Relaxed surfaces of RuRh2 (P-3m1)

Miller indices refer to the conventional cell with roughly a = 2.7 Å, c = 12.9 Å. A slab's termination, or an adsorbate's site, needn't be the most stable one. Unless it was free, the lattice is the bulk crystal's, which may come from another functional.

A (0001) slab (4 Rh and 2 Ru atoms), relaxed in RPBE with the first 2 atoms held:
6
Lattice="2.7378 0 0 -1.3689 2.371 0 0 0 25.3218" pbc="T T F"
Ru 0 1.581 11.479
Rh 1.369 0.79 13.654
Rh 0 1.581 7.232
Ru 1.369 0.79 9.386
Rh 0 1.581 15.901
Rh 1.369 0.79 18.078

A (0001) slab with N added as an adsorbate (1 N, 16 Rh and 8 Ru atoms), relaxed in RPBE with the first 16 atoms held:
25
Lattice="5.4756 0 0 -2.7378 4.742 0 0 0 25.3218" pbc="T T F"
Rh 0 1.581 5.982
Rh 2.738 1.581 5.982
Rh -1.369 3.952 5.982
Rh 1.369 3.952 5.982
Ru 1.369 0.79 8.136
Ru 4.107 0.79 8.136
Ru 0 3.161 8.136
Ru 2.738 3.161 8.136
Ru 0 1.581 10.229
Ru 2.738 1.581 10.229
Ru -1.369 3.952 10.229
Ru 1.369 3.952 10.229
Rh 1.369 0.79 12.404
Rh 4.107 0.79 12.404
Rh 0 3.161 12.404
Rh 2.738 3.161 12.404
Rh -1.369 3.952 14.623
Rh 0.002 1.582 14.66
Rh 2.736 1.582 14.66
Rh 1.369 3.949 14.66
Rh 4.107 0.79 16.795
Rh 1.369 0.827 16.926
Rh 0.031 3.143 16.926
Rh 2.706 3.143 16.926
N -1.369 3.952 17.941

A (0001) slab with N added as an adsorbate (1 N, 16 Rh and 8 Ru atoms), relaxed in RPBE with the first 16 atoms held:
25
Lattice="5.4756 0 0 -2.7378 4.742 0 0 0 25.3218" pbc="T T F"
Rh 0 1.581 5.982
Rh 2.738 1.581 5.982
Rh -1.369 3.952 5.982
Rh 1.369 3.952 5.982
Ru 1.369 0.79 8.136
Ru 4.107 0.79 8.136
Ru 0 3.161 8.136
Ru 2.738 3.161 8.136
Ru 0 1.581 10.229
Ru 2.738 1.581 10.229
Ru -1.369 3.952 10.229
Ru 1.369 3.952 10.229
Rh 1.369 0.79 12.404
Rh 4.107 0.79 12.404
Rh 0 3.161 12.404
Rh 2.738 3.161 12.404
Rh 0 1.583 14.641
Rh -1.367 3.951 14.641
Rh 1.367 3.951 14.641
Rh 2.738 1.581 14.669
Rh 0 3.161 16.807
Rh 1.406 0.812 16.949
Rh 4.07 0.812 16.949
Rh 2.738 3.119 16.949
N 0 0 17.962

A (0001) slab with O added as an adsorbate (1 O, 16 Rh and 8 Ru atoms), relaxed in RPBE with the first 16 atoms held:
25
Lattice="5.4756 0 0 -2.7378 4.742 0 0 0 25.3218" pbc="T T F"
Rh 0 1.581 5.982
Rh 2.738 1.581 5.982
Rh -1.369 3.952 5.982
Rh 1.369 3.952 5.982
Ru 1.369 0.79 8.136
Ru 4.107 0.79 8.136
Ru 0 3.161 8.136
Ru 2.738 3.161 8.136
Ru 0 1.581 10.229
Ru 2.738 1.581 10.229
Ru -1.369 3.952 10.229
Ru 1.369 3.952 10.229
Rh 1.369 0.79 12.404
Rh 4.107 0.79 12.404
Rh 0 3.161 12.404
Rh 2.738 3.161 12.404
Rh 0 1.583 14.641
Rh -1.367 3.95 14.641
Rh 1.367 3.95 14.641
Rh 2.738 1.581 14.691
Rh 0 3.161 16.82
Rh 1.401 0.809 16.913
Rh 4.075 0.809 16.913
Rh 2.738 3.125 16.913
O 0 0 18.118

A (0001) slab with O added as an adsorbate (1 O, 16 Rh and 8 Ru atoms), relaxed in RPBE with the first 16 atoms held:
25
Lattice="5.4756 0 0 -2.7378 4.742 0 0 0 25.3218" pbc="T T F"
Rh 0 1.581 5.982
Rh 2.738 1.581 5.982
Rh -1.369 3.952 5.982
Rh 1.369 3.952 5.982
Ru 1.369 0.79 8.136
Ru 4.107 0.79 8.136
Ru 0 3.161 8.136
Ru 2.738 3.161 8.136
Ru 0 1.581 10.229
Ru 2.738 1.581 10.229
Ru -1.369 3.952 10.229
Ru 1.369 3.952 10.229
Rh 1.369 0.79 12.404
Rh 4.107 0.79 12.404
Rh 0 3.161 12.404
Rh 2.738 3.161 12.404
Rh 0 1.581 14.626
Rh 2.738 1.577 14.644
Rh -1.366 3.953 14.644
Rh 1.366 3.953 14.644
Rh 2.738 3.161 16.779
Rh 1.411 0.766 16.915
Rh 4.064 0.766 16.915
Rh 0 3.21 16.915
O 0 1.581 18.073
